Relaxed point defects in C8O15S (R3)

Each is one defect in a periodic cell, named by the atoms that it adds and removes. Nearby atoms may have rearranged, and its site needn't be the most stable one. Unless it was free, the lattice is the bulk crystal's, which may come from another functional.

N in place of one O atom (C32NO59S4, charge -1), loosely relaxed in r2SCAN+rVV10:
96
Lattice="0 9.0687 6.6251 7.8537 -4.5344 6.6251 7.8537 4.5344 -6.6251" pbc="T T T"
S 7.858 4.526 -5.346
O 5.869 4.619 -2.863
O 8.923 6.215 -2.853
O 8.762 2.757 -2.842
O 3.967 2.285 -2.221
O 11.746 2.295 -2.214
O 7.842 9.029 -2.211
O 6.86 2.862 -0.475
O 9.809 4.523 -0.487
O 6.906 6.231 -0.489
C 5.887 3.358 -0.06
C 9.858 3.433 -0.07
C 7.826 6.826 -0.084
C 3.939 0.028 -0.037
C 13.726 3.392 -0.013
C 5.902 10.196 -0.017
O 12.557 0.699 0.34
O 8.748 7.414 0.327
O 4.802 0.684 0.404
O 9.902 2.346 0.354
O 2.176 2.394 0.359
O 12.73 3.809 0.438
O 4.92 3.858 0.361
O 6.036 9.125 0.436
O 8.824 10.517 0.366
S 7.874 -0.07 1.339
S 3.863 6.82 1.344
S 11.84 6.844 1.338
O 7.85 4.538 2.067
O 2.936 0.584 2.891
O 13.74 2.249 2.883
O 6.877 10.766 2.9
O 10.798 0.59 3.007
O 5.817 2.293 2.951
O 10.807 3.884 2.963
O 2.957 3.956 3.02
O 6.93 7.415 2.958
O 9.804 9.054 3.007
C 7.851 4.538 3.236
C 1.985 1.124 3.305
C 13.748 1.156 3.296
C 7.821 11.316 3.315
C 5.78 1.198 3.358
C 9.866 1.164 3.412
C 11.774 4.394 3.375
C 3.919 4.475 3.428
C 6.003 8 3.365
C 9.776 7.96 3.411
O 5.763 0.103 3.763
O 8.923 1.732 3.803
O 12.731 4.923 3.783
O 4.882 5.007 3.823
O 9.758 6.859 3.802
O 5.066 8.566 3.769
O 8.753 -1.911 3.907
O 1.825 6.968 3.892
O 12.979 8.535 3.891
O 7.852 4.538 4.403
O 7.857 9.076 5.248
O 3.917 2.259 5.251
O 11.787 2.253 5.253
O 9.764 -0.003 6.082
O 6.872 1.701 6.119
O 10.802 5.097 6.131
O 2.959 5.153 6.092
O 5.894 6.816 6.122
O 3.092 8.433 6.14
O 10.836 8.461 6.081
O 6.868 -1.541 6.157
O 13.607 6.722 6.151
C 3.94 2.28 6.419
C 11.761 2.262 6.422
C 7.867 9.049 6.416
C 9.892 -1.078 6.529
C 7.782 2.306 6.533
C 1.961 5.576 6.537
C 5.956 5.73 6.548
C 11.705 9.113 6.519
C 9.826 5.581 6.554
O 8.693 2.912 6.939
O 6.02 4.642 6.966
O 8.849 6.063 6.97
O 7.866 0.043 8.705
O 3.947 6.767 8.701
O 11.734 6.8 8.695
O 6.893 2.815 9.557
O 9.816 4.56 9.563
O 6.844 6.224 9.567
C 7.854 0.003 9.872
C 3.921 6.799 9.869
C 11.777 6.809 9.863
C 6.057 3.441 10.084
C 9.697 3.521 10.086
C 7.803 6.634 10.096
N 7.85 4.524 11.724
C 7.857 4.529 12.908

N in place of one O atom (C32NO59S4, atomic moments summing to 0.6 μB), loosely relaxed in r2SCAN+rVV10:
96
Lattice="0 9.0687 6.6251 7.8537 -4.5344 6.6251 7.8537 4.5344 -6.6251" pbc="T T T"
S 7.93 4.505 -5.366
C 5.842 5.657 -3.242
O 8.75 2.76 -2.861
O 8.932 6.227 -2.867
O 5.825 4.573 -2.806
O 3.921 2.258 -2.202
O 11.773 2.277 -2.193
O 7.851 9.079 -2.188
O 6.863 2.855 -0.479
O 9.804 4.522 -0.508
O 6.909 6.234 -0.503
C 5.889 3.338 -0.052
C 9.868 3.439 -0.075
C 7.815 6.842 -0.084
C 3.918 0.045 -0.042
C 13.725 3.343 -0.016
C 5.924 10.201 -0.04
C 9.8 10.211 -0.001
O 8.721 7.448 0.334
O 12.66 0.623 0.387
O 4.804 0.678 0.379
O 2.074 2.383 0.41
O 9.93 2.356 0.357
O 4.917 3.823 0.375
O 12.741 3.805 0.408
O 6.024 9.123 0.398
O 8.842 10.69 0.467
S 7.878 -0.01 1.323
S 3.908 6.783 1.324
S 11.78 6.811 1.324
O 7.85 4.537 2.058
O 13.735 2.2 2.932
O 2.991 0.602 2.975
O 10.832 0.611 2.991
O 5.846 2.283 2.984
O 2.949 3.928 3.014
O 10.804 3.902 2.985
O 6.909 7.394 2.982
O 9.767 9.079 2.993
O 6.854 10.71 2.981
C 7.852 4.537 3.227
C 2.042 1.154 3.372
C 5.824 1.189 3.392
C 9.894 1.172 3.402
C 11.768 4.416 3.396
C 3.905 4.454 3.431
C 5.973 7.961 3.391
C 9.754 7.985 3.403
C 7.802 11.259 3.384
O 8.774 -1.855 3.823
O 5.816 0.091 3.791
O 8.945 1.723 3.802
O 12.73 4.945 3.799
O 4.857 4.995 3.838
O 9.755 6.887 3.802
O 1.842 6.957 3.81
O 5.027 8.518 3.791
O 12.913 8.546 3.794
O 7.853 4.537 4.395
O 11.808 2.244 5.236
O 3.898 2.264 5.238
O 7.865 9.093 5.234
O 9.781 -0.011 6.111
O 6.879 1.688 6.129
O 10.802 5.109 6.132
O 5.883 6.815 6.128
O 10.869 8.488 6.117
O 6.86 -1.652 6.189
O 2.903 5.196 6.16
O 13.678 6.746 6.151
O 3.033 8.477 6.163
C 11.788 2.246 6.405
C 3.911 2.271 6.406
C 7.871 9.077 6.402
C 7.787 2.3 6.538
C 9.823 5.593 6.548
C 5.948 5.727 6.548
C 9.855 -1.082 6.572
C 11.765 9.089 6.563
O 8.696 2.908 6.946
O 6.01 4.639 6.968
O 8.847 6.079 6.963
O 7.857 0.022 8.726
O 3.934 6.782 8.721
O 11.752 6.811 8.712
O 6.855 2.826 9.51
O 9.836 4.553 9.485
O 6.86 6.238 9.53
C 7.854 0.019 9.894
C 3.93 6.796 9.889
C 11.762 6.8 9.881
C 5.972 3.431 9.977
C 9.75 3.494 9.97
C 7.821 6.71 9.997
N 7.835 4.513 11.729
C 7.873 4.514 12.91

N in place of one O atom (C32NO59S4, charge +1), loosely relaxed in r2SCAN+rVV10:
96
Lattice="0 9.0687 6.6251 7.8537 -4.5344 6.6251 7.8537 4.5344 -6.6251" pbc="T T T"
S 7.788 4.49 -5.261
C 7.825 2.193 -3.161
C 9.853 5.68 -3.188
O 8.786 2.727 -2.762
O 5.769 4.855 -2.823
O 8.891 6.226 -2.811
O 3.961 2.287 -2.244
O 11.811 2.323 -2.249
O 7.8 9.039 -2.201
O 6.869 2.899 -0.517
O 9.838 4.473 -0.387
O 6.976 6.265 -0.385
C 9.838 3.321 -0.167
C 6.034 10.25 -0.053
C 5.892 3.339 -0.048
C 2.032 3.426 -0.047
C 9.876 9.97 -0.01
O 9.855 2.185 0.084
C 11.948 6.581 0.081
C 7.941 6.741 0.057
O 12.75 3.948 0.164
O 8.921 10.542 0.33
O 4.778 0.635 0.407
O 12.49 0.659 0.404
O 2.105 2.351 0.403
O 4.923 3.783 0.427
O 6.15 9.201 0.444
O 8.919 7.214 0.496
S 3.975 6.818 1.189
S 7.844 -0.029 1.311
S 12.045 6.968 1.693
O 7.723 4.552 2.146
N 12.24 5.528 2.48
C 11.346 4.674 2.585
O 10.62 3.788 2.737
O 13.58 2.449 2.834
O 6.895 7.434 2.912
O 10.753 0.568 3.041
O 9.694 9.069 3.001
O 6.865 10.744 3.05
O 2.966 0.598 3.076
O 5.747 2.289 3.079
O 2.929 3.919 3.068
C 13.593 1.384 3.322
C 7.695 4.524 3.314
C 9.649 7.957 3.349
C 5.804 1.173 3.421
C 3.869 4.525 3.403
C 2.055 7.956 3.445
C 5.962 7.963 3.377
C 9.801 1.093 3.466
O 4.807 5.131 3.748
O 9.657 6.83 3.666
O 8.823 -1.818 3.812
O 5.859 0.063 3.78
O 2.082 6.851 3.832
O 5.019 8.477 3.836
O 8.839 1.624 3.869
O 13.072 8.645 3.946
O 7.686 4.494 4.481
O 11.707 2.464 5.107
O 7.846 8.993 5.227
O 3.973 1.985 5.575
O 10.903 5.221 5.981
O 10.844 8.413 6.021
O 6.852 -1.678 6.126
O 9.803 -0.03 6.134
O 13.771 6.763 6.065
O 6.865 1.694 6.248
O 5.931 6.694 6.186
O 3.01 8.452 6.157
C 11.756 2.385 6.273
O 2.983 4.852 6.281
C 7.842 9.015 6.395
C 5.877 -1.137 6.459
C 9.924 5.603 6.494
C 11.668 9.068 6.528
C 7.808 2.3 6.591
C 5.901 5.611 6.61
C 3.893 9.083 6.591
O 8.734 2.911 6.942
O 5.864 4.519 7.033
O 8.942 5.982 6.999
O 7.867 0.06 8.715
O 3.92 6.741 8.667
O 11.807 6.819 8.669
O 6.975 6.152 9.522
O 9.885 4.517 9.669
O 7.099 2.97 9.786
C 3.938 6.803 9.835
C 11.81 6.82 9.839
C 7.84 0.013 9.882
C 7.905 6.692 9.982
C 6.184 3.562 10.204
O 8.002 4.681 11.919
C 7.919 4.598 13.082
